Relaxed structures: amorphous Ni80B20

A learned potential made each cell by melting and quenching, and DFT then relaxed it at 0 K.

A cell of the glass, with its volume free (20 B and 80 Ni atoms), relaxed in r2SCAN:
100
Lattice="9.8876 0 0 0 9.8876 0 0 0 9.8876" pbc="T T T"
Ni 5.745 5.7 0.221
Ni 7.714 7.131 0.236
Ni 4.034 1.95 0.293
Ni 9.095 0.214 0.356
Ni 0.67 4.017 0.409
B 1.548 7.005 0.534
Ni 3.5 7.076 0.52
Ni 4.462 9.544 0.594
Ni 8.704 2.6 0.664
Ni 5.888 3.399 0.692
Ni 1.855 9.038 0.757
Ni 7.859 4.777 0.887
Ni 1.137 1.494 0.964
Ni 6.872 9.218 1.039
B 2.46 3.089 1.097
Ni 9.752 6.235 1.158
B 4.278 5.436 1.5
B 7.716 1.107 1.606
Ni 2.226 5.248 1.608
Ni 5.488 7.342 1.897
Ni 5.612 1.413 1.984
Ni 9.045 8.423 2.188
Ni 3.015 1.272 2.375
Ni 3.907 3.592 2.435
Ni 1.559 7.36 2.482
B 5.427 9.341 2.473
Ni 7.438 2.894 2.583
Ni 5.915 4.862 2.592
Ni 3.531 8.771 2.63
Ni 7.714 6.351 2.743
Ni 9.358 1.477 2.763
Ni 1.403 3.209 2.765
Ni 9.31 4.507 2.751
B 7.016 8.196 2.764
Ni 1.176 9.657 2.959
Ni 3.814 6.175 3.232
B 9.67 6.566 3.179
Ni 7.192 0.21 3.343
Ni 1.448 5.408 3.947
Ni 4.634 0.654 4.055
Ni 5.593 2.847 4.064
B 4.701 4.617 4.243
Ni 5.458 8.326 4.219
B 2.767 9.805 4.243
Ni 1.553 1.55 4.44
Ni 8.043 8.068 4.416
Ni 7.371 4.254 4.522
Ni 9.386 0.077 4.614
Ni 0.501 7.814 4.634
Ni 9.611 3.182 4.656
Ni 5.969 6.155 4.653
Ni 2.902 7.83 4.657
B 1.598 3.58 4.81
Ni 7.669 1.8 4.929
Ni 9.058 5.823 5.027
Ni 3.459 3.151 5.083
B 3.196 1.193 5.617
Ni 3.487 5.56 5.566
B 1.608 6.468 5.569
B 7.27 5.557 6.041
Ni 6.703 9.516 5.957
Ni 5.24 1.633 6.104
B 6.704 2.963 6.091
Ni 4.114 9.337 6.119
Ni 1.71 9.669 6.086
Ni 9.516 1.463 6.418
Ni 5.521 4.456 6.424
Ni 0.989 4.742 6.37
Ni 7.698 7.412 6.533
Ni 1.663 2.458 6.633
Ni 5.309 7.435 6.61
Ni 8.383 3.935 6.654
Ni 2.672 7.361 6.912
Ni 9.356 9.108 6.921
Ni 0.231 6.904 7.037
Ni 7.35 1.517 7.383
Ni 3.211 4.067 7.481
Ni 3.391 1.207 7.663
B 1.282 8.48 7.723
Ni 6.874 5.856 8.022
Ni 5.429 0.081 8.093
Ni 5.225 2.641 8.227
Ni 4.235 6.134 8.173
B 8.922 0.705 8.311
B 1.144 4.145 8.259
B 8.477 7.154 8.309
Ni 9.617 2.689 8.4
Ni 1.048 0.413 8.486
B 5.331 4.524 8.531
Ni 7.607 9.04 8.504
Ni 3.215 8.835 8.57
Ni 7.321 3.633 8.746
Ni 9.234 5.256 8.668
Ni 1.831 5.951 8.775
Ni 2.1 2.602 9.028
Ni 5.561 7.874 9.13
Ni 0.114 7.969 9.296
B 2.731 0.617 9.625
Ni 6.808 1.348 9.664
Ni 3.702 4.337 9.817

A cell of the glass, with its volume free (20 B and 80 Ni atoms), relaxed in r2SCAN:
100
Lattice="9.8664 0 0 0 9.8664 0 0 0 9.8664" pbc="T T T"
Ni 6.037 4.291 0.058
Ni 6.303 9.176 0.129
B 7.765 5.229 0.312
Ni 3.959 5.869 0.312
Ni 1.411 6.609 0.41
Ni 6.415 6.734 0.424
Ni 3.82 9.812 0.407
B 0.171 8.207 0.471
Ni 0.143 0.369 0.611
B 3.106 7.665 0.605
Ni 7.547 1.473 0.691
Ni 9.795 4.793 0.838
Ni 4.01 3.661 1.085
B 3.87 1.691 1.385
Ni 8.327 8.649 1.533
Ni 1.918 8.835 1.626
Ni 1.801 3.84 1.738
Ni 9.477 2.417 1.837
Ni 4.683 7.934 1.774
Ni 1.897 1.41 1.853
Ni 7.484 3.892 1.9
Ni 8.324 6.187 1.965
Ni 5.685 2.261 2.087
Ni 6.316 0.006 2.345
B 8.33 0.645 2.272
Ni 5.454 5.372 2.299
B 0.92 5.577 2.477
Ni 2.768 6.49 2.529
Ni 0.344 7.502 2.645
Ni 3.838 0.21 2.801
Ni 6.751 7.481 2.997
Ni 0.066 0.132 3.267
Ni 3.522 2.622 3.266
Ni 9.331 4.392 3.382
B 7.266 5.297 3.43
B 4.614 6.762 3.408
Ni 7.925 2.13 3.541
B 8.568 8.365 3.535
B 2.295 0.984 3.775
Ni 6.131 3.651 3.911
Ni 1.89 4.529 3.941
Ni 0.79 2.413 3.992
Ni 2.163 8.693 3.964
Ni 5.139 8.578 4.183
Ni 4.068 4.742 4.33
Ni 8.607 6.545 4.286
Ni 5.4 1.209 4.351
Ni 7.528 9.838 4.389
Ni 5.909 6.159 4.841
Ni 1.082 6.538 4.8
B 4.625 2.944 5.014
B 8.93 3.104 5.021
Ni 3.417 6.904 4.971
Ni 9.585 8.563 5.304
Ni 1.42 0.489 5.419
Ni 7.755 4.655 5.361
Ni 2.689 2.527 5.493
Ni 3.768 9.751 5.624
Ni 9.172 1.309 5.692
Ni 6.985 2.254 5.735
Ni 7.192 7.945 5.682
Ni 0.454 4.38 5.78
B 5.856 9.636 5.812
Ni 5.577 4.194 6.337
B 4.427 5.812 6.275
Ni 2.002 8.233 6.401
Ni 2.773 4.702 6.568
Ni 8.944 6.335 6.597
Ni 4.914 7.776 6.615
Ni 4.685 1.969 6.732
B 1.223 6.102 6.783
Ni 7.504 0.116 6.949
Ni 8.656 3.35 7.077
B 8.641 8.262 7.143
Ni 1.016 2.437 7.3
Ni 0.306 9.739 7.393
B 2.936 2.82 7.498
Ni 2.7 0.706 7.555
B 3.465 8.726 7.64
Ni 5.219 9.849 7.84
Ni 2.82 6.64 8.018
Ni 0.475 7.463 8.049
Ni 6.901 7.598 8.042
Ni 6.643 2.617 8.069
Ni 7.444 5.17 8.059
Ni 5.197 5.837 8.09
Ni 0.249 4.935 8.228
Ni 4.406 3.651 8.421
Ni 8.879 1.479 8.464
B 6.948 0.731 8.773
B 1.141 0.995 8.842
Ni 8.509 9.068 9.016
Ni 4.566 7.891 9.096
Ni 1.956 8.879 9.11
Ni 2.31 4.418 9.173
Ni 2.864 2.051 9.482
Ni 8.309 3.485 9.507
Ni 8.775 6.771 9.532
Ni 5.283 1.702 9.684
Ni 0.652 2.75 9.683

A cell of the glass, with its volume free (20 B and 80 Ni atoms), relaxed in r2SCAN:
100
Lattice="9.8841 0 0 0 9.8841 0 0 0 9.8841" pbc="T T T"
B 8.108 7.088 0.038
Ni 2.246 0.37 0.083
B 1.165 8.546 0.105
Ni 7.926 9.145 0.106
Ni 4.088 2.135 0.167
Ni 5.694 8.34 0.191
Ni 8.007 1.564 0.266
B 0.064 1.915 0.394
Ni 2.728 4.298 0.355
Ni 6.434 5.997 0.377
Ni 8.721 5.243 0.522
Ni 4.061 6.332 0.946
Ni 0.073 0.093 1.24
Ni 5.879 0.634 1.212
Ni 9.694 7.489 1.151
Ni 4.969 4.023 1.408
Ni 0.908 5.107 1.608
Ni 1.509 2.166 1.663
B 7.246 4.465 1.702
Ni 2.086 7.677 1.736
Ni 3.914 9.302 1.663
Ni 9.019 3.126 1.85
B 5.51 7.426 1.874
Ni 7.487 7.712 2.023
Ni 6.655 2.541 2.146
Ni 7.917 0.384 2.539
Ni 4.196 1.711 2.587
Ni 2.886 3.692 2.621
Ni 1.888 0.009 2.728
B 4.051 5.297 2.716
Ni 6.012 5.702 2.779
Ni 8.772 5.808 2.815
B 0.623 6.861 2.908
Ni 5.837 8.978 3.094
Ni 4.04 7.422 3.181
Ni 2.241 5.8 3.422
Ni 9.553 8.598 3.455
Ni 0.036 1.521 3.566
B 7.993 2.069 3.647
Ni 7.521 4.049 3.74
Ni 0.414 4.092 3.795
Ni 5.034 3.597 3.884
B 7.615 8.786 3.887
Ni 6.17 1.303 4.149
Ni 3.956 9.826 4.111
Ni 2.294 1.725 4.222
Ni 1.914 8.061 4.286
Ni 7.207 6.888 4.367
B 0.92 0.016 4.553
Ni 4.412 5.728 4.678
Ni 0.114 6.397 4.828
Ni 2.658 3.908 4.904
B 6.223 5.067 4.988
Ni 8.264 0.365 5.064
B 0.927 2.809 5.207
Ni 8.775 2.785 5.394
Ni 6.334 8.77 5.526
Ni 4.299 1.973 5.575
Ni 4.001 7.935 5.606
Ni 8.115 5.177 5.752
Ni 2.387 5.985 5.761
Ni 6.468 3.25 5.887
Ni 2.476 0.004 6.018
Ni 0.245 8.726 6.03
B 4.524 9.843 6.08
Ni 0.375 1.2 6.28
B 2.151 7.885 6.326
Ni 0.454 4.328 6.413
Ni 8.305 7.424 6.364
Ni 5.793 6.499 6.46
Ni 6.171 0.937 6.553
Ni 4.301 4.334 6.619
Ni 2.318 2.576 6.788
B 8.47 3.851 7.151
Ni 0.793 6.681 7.164
Ni 8.02 9.541 7.421
Ni 7.902 2.054 7.655
Ni 3.478 6.704 7.699
Ni 5.052 8.692 7.708
B 1.736 0.924 7.78
Ni 6.723 4.779 7.768
Ni 3.758 0.901 7.915
Ni 5.416 2.721 8.023
Ni 2.186 4.723 7.962
Ni 1.713 8.828 8.031
Ni 8.91 5.618 8.128
Ni 7.055 7.403 8.307
B 3.506 3.229 8.377
Ni 9.854 0.652 8.7
Ni 9.457 7.992 8.652
Ni 6.216 0.618 8.844
B 5.141 6.826 8.754
Ni 9.304 3.375 9.01
Ni 4.662 4.836 8.983
Ni 1.667 2.518 9.092
B 0.818 4.679 9.472
Ni 1.551 6.537 9.475
Ni 3.388 8.183 9.508
B 4.395 0.072 9.662
Ni 6.875 3.567 9.793

A cell of the glass, with its volume free (20 B and 80 Ni atoms), relaxed in r2SCAN:
100
Lattice="9.8717 0 0 0 9.8717 0 0 0 9.8717" pbc="T T T"
Ni 6.464 4.123 0.209
Ni 5.15 9.616 0.249
B 6.72 6.449 0.498
B 2.875 7.795 0.546
Ni 8.986 0.081 0.967
Ni 0.791 8.033 1.029
B 4.895 3.022 1.107
Ni 8.601 6.364 1.241
Ni 4.787 7.401 1.239
Ni 9.625 2.707 1.399
Ni 2.573 3.262 1.375
Ni 7.087 8.317 1.424
Ni 3.982 1.324 1.511
Ni 1.522 1.131 1.637
Ni 6.569 1.246 1.562
Ni 0.753 4.917 1.642
Ni 4.315 4.905 1.669
Ni 2.479 6.655 2.058
B 8.938 8.164 2.245
Ni 2.975 9.037 2.168
Ni 6.414 5.868 2.336
Ni 6.321 3.522 2.449
B 9.594 1.219 2.659
Ni 5.247 9.522 2.833
Ni 8.575 4.719 2.982
B 5.91 7.675 3.023
Ni 0.508 9.323 3.018
Ni 8.112 2.385 3.242
Ni 0.361 6.847 3.181
Ni 7.89 9.786 3.213
Ni 4.217 2.981 3.312
Ni 2.456 4.706 3.333
Ni 0.916 2.856 3.487
Ni 4.298 6.536 3.527
B 1.975 8.045 3.549
B 5.213 4.756 3.628
Ni 7.869 7.051 3.601
B 0.455 4.909 3.837
Ni 2.876 1.063 3.87
Ni 6.092 1.502 4.104
Ni 3.69 8.645 4.489
B 2.672 3.055 4.568
Ni 9.525 1.157 4.666
Ni 6.414 8.496 4.728
Ni 6.454 3.779 4.891
Ni 2.156 6.644 4.923
Ni 9.044 8.518 4.896
Ni 8.99 3.679 5.137
Ni 3.933 4.676 5.212
Ni 5.914 6.159 5.245
Ni 1.433 9.329 5.192
B 7.736 2.147 5.25
Ni 9.591 6.139 5.413
Ni 1.401 4.334 5.477
B 4.04 6.943 5.516
Ni 5.09 0.217 5.704
Ni 4.05 2.281 5.818
Ni 7.643 0.268 5.931
B 3.072 0.358 5.892
Ni 1.586 1.923 5.855
B 9.666 0.069 6.328
Ni 7.687 5.247 6.416
Ni 6.278 2.082 6.686
Ni 2.883 8.265 6.741
Ni 7.696 7.664 6.836
Ni 5.275 8.009 6.787
Ni 9.194 2.014 6.961
Ni 0.224 8.069 6.954
Ni 5.398 4.258 7.237
Ni 1.512 6.041 7.221
Ni 3.867 6.054 7.246
Ni 2.755 3.792 7.335
B 6.136 6.274 7.364
Ni 9.781 4.314 7.46
B 9.243 6.335 7.463
Ni 1.433 0.282 7.588
B 1.18 2.577 7.748
Ni 3.979 0.435 7.764
B 4.324 2.56 7.771
Ni 6.373 0.113 7.951
Ni 7.535 3.519 7.975
Ni 8.77 0.028 8.161
Ni 7.687 5.875 8.698
Ni 1.663 7.876 8.723
Ni 4.02 7.99 8.827
Ni 6.44 7.924 8.974
Ni 2.781 2.019 9.052
Ni 5.235 5.909 9.179
Ni 0.396 1.617 9.316
Ni 5.461 1.983 9.263
Ni 4.071 3.927 9.344
Ni 0.298 5.998 9.29
Ni 8.836 7.946 9.305
Ni 1.336 3.886 9.369
B 0.523 9.436 9.376
Ni 7.875 1.866 9.511
Ni 2.748 5.884 9.587
Ni 8.816 4.162 9.843
Ni 2.556 9.726 9.799
B 7.176 9.793 9.785

A cell of the glass, with its volume free (20 B and 80 Ni atoms), relaxed in r2SCAN:
100
Lattice="9.8833 0 0 0 9.8833 0 0 0 9.8833" pbc="T T T"
Ni 6.656 4.991 0.033
B 0.958 5.508 0.031
Ni 5.625 7.849 0.166
Ni 8.319 0.462 0.606
Ni 5.345 3.126 0.636
Ni 9.833 3.828 0.637
Ni 5.869 0.764 0.669
Ni 8.212 7.89 0.74
Ni 7.653 2.714 0.791
B 3.462 3.568 0.795
Ni 0.803 9.64 0.855
Ni 3.285 9.823 0.941
Ni 1.905 2.273 1.173
Ni 4.56 5.727 1.162
Ni 2.113 4.826 1.669
Ni 9.786 6.014 1.692
Ni 2.02 7.504 1.782
B 9.879 8.012 1.884
B 6.167 4.49 1.955
Ni 6.764 6.393 1.999
Ni 4.017 1.814 2.193
Ni 9.572 1.976 2.208
Ni 4.408 7.959 2.194
B 4.887 9.852 2.165
B 7.507 1.071 2.332
Ni 6.696 8.926 2.253
Ni 8.208 4.375 2.444
B 0.428 4.109 2.584
Ni 4.25 4.098 2.726
Ni 1.721 0.557 2.797
Ni 6.359 2.667 2.799
B 3.181 6.069 2.779
Ni 9.016 9.607 2.773
Ni 8.561 7.185 3.358
Ni 2.046 2.978 3.571
B 6.604 7.438 3.633
Ni 3.707 0.052 3.808
Ni 5.907 0.711 3.79
Ni 1.091 5.72 3.755
Ni 4.952 6.222 3.76
Ni 0.751 8.27 3.817
Ni 6.428 4.564 4.083
Ni 2.978 7.599 4.072
Ni 9.706 3.195 4.201
Ni 8.071 1.526 4.283
Ni 4.258 2.567 4.485
Ni 0.437 0.948 4.603
Ni 7.541 9.006 4.641
Ni 3.151 4.981 4.692
Ni 8.611 5.116 4.681
Ni 5.228 8.389 4.661
B 2.039 9.428 4.692
Ni 6.894 6.703 5.485
Ni 9.709 6.912 5.539
Ni 2.583 1.23 5.639
Ni 6.29 2.715 5.564
B 2.592 3.287 5.624
B 4.13 6.803 5.573
B 8.962 0.047 5.665
Ni 0.875 4.418 5.885
Ni 4.973 0.696 6.005
B 7.065 4.651 5.999
Ni 2.075 6.741 6.026
Ni 8.47 3.168 6.21
Ni 5.129 5.093 6.189
Ni 3.372 8.837 6.216
Ni 0.817 9.083 6.247
Ni 7.33 0.743 6.532
Ni 8.267 8.307 6.805
Ni 4.241 2.859 6.895
Ni 5.839 8.585 6.873
Ni 9.844 1.381 6.957
Ni 8.505 5.526 7.05
Ni 2.888 4.794 7.091
B 3.578 0.997 7.475
Ni 1.943 2.554 7.454
B 0.129 7.579 7.512
Ni 4.206 6.916 7.589
Ni 6.585 3.784 7.794
Ni 0.933 5.814 7.918
Ni 2.051 8.002 7.987
Ni 9.783 3.68 8.073
Ni 6.725 6.733 8.117
Ni 5.68 1.475 8.201
Ni 8.024 1.878 8.493
Ni 9.525 9.439 8.504
Ni 1.977 0.363 8.564
Ni 4.247 9.315 8.612
B 8.463 7.645 8.688
Ni 4.414 4.441 8.803
Ni 7.042 9.31 8.754
B 8.122 3.848 9.112
B 5.139 6.189 9.191
Ni 3.632 1.944 9.343
Ni 2.075 3.974 9.278
Ni 0.304 1.747 9.413
Ni 8.792 5.738 9.38
Ni 2.841 6.399 9.569
Ni 0.52 7.485 9.701
B 2.394 8.432 9.843

A cell of the glass, with its volume free (20 B and 80 Ni atoms), relaxed in r2SCAN:
100
Lattice="9.8663 0 0 0 9.8663 0 0 0 9.8663" pbc="T T T"
B 6.479 1.739 0.077
Ni 3.09 0.167 0.259
Ni 1.384 4.44 0.41
Ni 5.605 5.135 0.583
Ni 8.43 2.337 0.717
Ni 0.953 1.43 0.753
B 7.608 4.216 0.916
Ni 7.241 0.194 0.958
Ni 7.749 6.168 1.052
B 3.134 1.939 1.221
Ni 3.652 3.837 1.214
Ni 0.535 6.508 1.157
B 5.601 8.782 1.162
B 9.149 0.46 1.535
Ni 3.231 6.1 1.532
Ni 8.578 8.243 1.537
Ni 1.01 8.982 1.637
Ni 4.909 0.897 1.683
Ni 6.116 3.044 1.666
Ni 9.402 4.276 1.883
Ni 3.654 8.527 2.055
Ni 1.74 3.133 2.32
Ni 5.646 7.062 2.254
B 1.977 7.353 2.409
Ni 2.36 0.78 2.635
Ni 9.795 1.851 2.797
Ni 7.476 1.602 2.891
Ni 4.954 4.809 2.877
Ni 7.346 4.741 2.975
Ni 1.375 5.39 3.072
Ni 6.35 9.292 3.063
Ni 3.936 2.563 3.28
B 3.086 4.47 3.286
B 5.618 1.509 3.423
Ni 0.139 7.387 3.388
Ni 9.09 9.536 3.397
B 9.148 5.523 3.549
Ni 7.69 7.062 3.544
Ni 3.579 6.725 3.862
Ni 2.066 8.662 3.968
Ni 4.188 0.102 4.121
B 5.887 7.806 4.211
Ni 9.274 3.599 4.278
Ni 6.218 3.246 4.442
B 2.711 1.429 4.487
Ni 0.91 0.942 4.741
Ni 1.843 3.382 4.727
Ni 5.788 5.923 4.695
B 2.365 5.457 4.846
Ni 8.484 1.352 4.909
Ni 4.056 4.467 5.141
Ni 6.163 0.923 5.222
Ni 0.442 5.862 5.243
Ni 7.614 8.898 5.169
Ni 7.941 5.189 5.382
B 8.653 7.16 5.362
Ni 0.228 8.517 5.557
Ni 4.086 2.112 5.655
Ni 4.627 8.106 5.668
B 0.08 2.463 5.801
Ni 2.381 7.206 6.042
Ni 2.524 9.717 6.126
B 4.509 0.198 6.2
Ni 6.761 7.083 6.442
B 7.641 0.624 6.593
Ni 8.001 2.761 6.696
Ni 6.099 4.322 6.698
Ni 2.323 4.943 6.752
Ni 9.685 0.755 6.923
Ni 1.784 2.333 6.885
Ni 0.047 4.159 6.863
Ni 4.509 6.099 7.155
Ni 9.003 6.397 7.188
Ni 6.068 9.334 7.207
Ni 5.85 1.896 7.383
B 7.987 4.659 7.436
Ni 3.947 3.515 7.503
Ni 8.421 8.699 7.463
Ni 0.979 8.24 7.738
Ni 3.726 1.049 7.857
Ni 3.631 8.483 7.931
B 5.538 7.576 8.012
B 1.406 3.996 8.321
Ni 1.569 0.429 8.443
Ni 7.737 1.011 8.547
Ni 6.807 5.93 8.54
Ni 1.165 6.019 8.485
B 5.23 4.569 8.56
Ni 0.033 2.476 8.66
Ni 6.963 3.497 8.944
Ni 3.377 5.229 9.122
Ni 2.456 2.575 9.238
Ni 5.355 0.065 9.336
Ni 9.018 4.774 9.257
Ni 9.166 7.308 9.289
Ni 6.956 8.145 9.425
Ni 4.77 2.513 9.528
Ni 9.451 9.63 9.526
Ni 4.678 7.402 9.831
Ni 2.228 7.724 9.807
